Relaxed structures from a DFT study of anatase TiO2 with 2 Al for Ti and 2 F for O in 8 formula units; lowest arrangement found, stress-free

They can include metastable forms, forms that only their symmetry keeps from distorting, and reference structures, such as a clean host or a free molecule. Many lattices were held, and may come from another functional. Learned potentials proposed many of the starting structures, and made any amorphous part.

A crystal, started in the anatase structure (AlTi3O7F), loosely relaxed in PBEsol with the lattice free:
{"group": "P2_1", "cell": {"a": 5.302, "b": 9.469, "c": 5.306, "beta": 90.15}, "sites": [["Al", "2a", 0.4999, 0.7517, 0.7463], ["F", "2a", 0.2524, 0.2787, 0.0085], ["O", "2a", 0.0012, 0.0456, 0.7478], ["O", "2a", 0.0032, 0.4547, 0.7544], ["O", "2a", 0.2541, 0.2137, 0.5004], ["O", "2a", 0.2549, 0.7912, 0.5093], ["O", "2a", 0.2566, 0.7136, 0.0026], ["O", "2a", 0.4935, 0.4525, 0.2417], ["O", "2a", 0.4996, 0.5495, 0.7451], ["Ti", "2a", 0.0165, 0.7541, 0.2787], ["Ti", "2a", 0.2535, 0.5175, 0.0011], ["Ti", "2a", 0.2599, 0.0063, 0.5049]]}

A crystal, started in the anatase structure (2 Al, 2 F, 14 O and 6 Ti atoms), loosely relaxed in PBEsol with the lattice free:
24
Lattice="3.7543 3.7436 -0.0147 3.7567 -3.746 0.0024 0.0154 0.0213 -9.472" pbc="T T T"
Ti 3.815 3.622 -9.48
F 3.791 -1.784 -9.23
O 3.769 1.868 -9.122
O 3.763 -3.667 -7.561
O 3.772 -0.005 -7.59
Ti 3.781 1.883 -7.084
Ti 3.753 -1.794 -6.97
O 1.873 -1.834 -6.661
O 1.9 1.887 -6.711
O 3.755 -1.817 -5.112
O 3.781 1.882 -5.122
Al 1.876 -1.821 -4.748
Ti 1.93 1.74 -4.737
F 5.66 0.077 -4.502
O 1.884 -0.015 -4.379
O 5.641 1.856 -2.861
O 5.632 -1.806 -2.833
Ti 1.896 0 -2.341
Ti 5.623 0.067 -2.241
O 0.015 0.004 -1.968
O 3.742 0.027 -1.932
O 1.896 0 -0.379
O 5.625 0.044 -0.383
Al 3.746 0.04 -0.019

A crystal, started in the anatase structure (AlTi3O7F), loosely relaxed in PBEsol with the lattice free:
{"group": "C2/m", "cell": {"a": 7.578, "b": 7.439, "c": 9.45, "beta": 90.03}, "sites": [["Al", "4i", 0.1312, 0, 0.37], ["F", "4i", 0.114, 0, 0.5812], ["O", "4i", 0.1176, 0.5, 0.1684], ["O", "4i", 0.1279, 0, 0.1727], ["O", "4i", 0.1325, 0.5, 0.5792], ["O", "8j", 0.1252, 0.2445, 0.9169], ["O", "8j", 0.1258, 0.2482, 0.3387], ["Ti", "4i", 0.1012, 0.5, 0.3719], ["Ti", "8j", 0.1267, 0.2471, 0.1255]]}

A crystal, started in the anatase structure (AlTi3O7F), loosely relaxed in PBEsol with the lattice free:
{"group": "P2", "cell": {"a": 5.303, "b": 5.31, "c": 9.469, "beta": 90.12}, "sites": [["Al", "1c", 0.5, 0.2505, 0], ["Al", "1d", 0.5, 0.757, 0.5], ["F", "2e", 0.2573, 0.5044, 0.5243], ["O", "2e", 0.0037, 0.7546, 0.2076], ["O", "2e", 0.0041, 0.2572, 0.7009], ["O", "2e", 0.2534, 0.5022, 0.9599], ["O", "2e", 0.2536, 0.0056, 0.0405], ["O", "2e", 0.2539, 0.993, 0.4631], ["O", "2e", 0.4919, 0.7463, 0.6989], ["O", "2e", 0.4996, 0.2497, 0.7954], ["Ti", "1a", 0, 0.767, 0], ["Ti", "1b", 0, 0.2077, 0.5], ["Ti", "2e", 0.2525, 0.5048, 0.765], ["Ti", "2e", 0.2607, 0.0026, 0.2469]]}

A crystal, started in the anatase structure (AlTi3O7F), relaxed in PBEsol with the lattice free:
{"group": "P222_1", "cell": {"a": 5.279, "b": 9.564, "c": 5.284}, "sites": [["Al", "2a", 0.2281, 0, 0.5], ["F", "2d", 0.5, 0.0212, 0.75], ["O", "2c", 0, 0.0399, 0.25], ["O", "2c", 0, 0.4577, 0.25], ["O", "2d", 0.5, 0.4532, 0.75], ["O", "4e", 0.2492, 0.2921, 0.0056], ["O", "4e", 0.256, 0.1944, 0.5115], ["Ti", "2b", 0.2405, 0.5, 0], ["Ti", "2c", 0, 0.2383, 0.25], ["Ti", "2d", 0.5, 0.2556, 0.75]]}

A crystal, started in the anatase structure (AlTi3O7F), relaxed in r2SCAN+rVV10 with the lattice free:
{"group": "P222_1", "cell": {"a": 5.278, "b": 9.524, "c": 5.283}, "sites": [["Al", "2a", 0.2282, 0, 0.5], ["F", "2d", 0.5, 0.0198, 0.75], ["O", "2c", 0, 0.0381, 0.25], ["O", "2c", 0, 0.4579, 0.25], ["O", "2d", 0.5, 0.4533, 0.75], ["O", "4e", 0.2492, 0.291, 0.0056], ["O", "4e", 0.256, 0.1939, 0.5113], ["Ti", "2b", 0.2404, 0.5, 0], ["Ti", "2c", 0, 0.2372, 0.25], ["Ti", "2d", 0.5, 0.2547, 0.75]]}

A crystal, started in the anatase structure (AlTi3O7F), relaxed in LDA with the lattice free:
{"group": "P222_1", "cell": {"a": 5.237, "b": 9.472, "c": 5.243}, "sites": [["Al", "2a", 0.2285, 0, 0.5], ["F", "2d", 0.5, 0.0221, 0.75], ["O", "2c", 0, 0.0388, 0.25], ["O", "2c", 0, 0.4571, 0.25], ["O", "2d", 0.5, 0.4539, 0.75], ["O", "4e", 0.2484, 0.2916, 0.004], ["O", "4e", 0.2569, 0.1948, 0.5096], ["Ti", "2b", 0.2412, 0.5, 0], ["Ti", "2c", 0, 0.2385, 0.25], ["Ti", "2d", 0.5, 0.2551, 0.75]]}
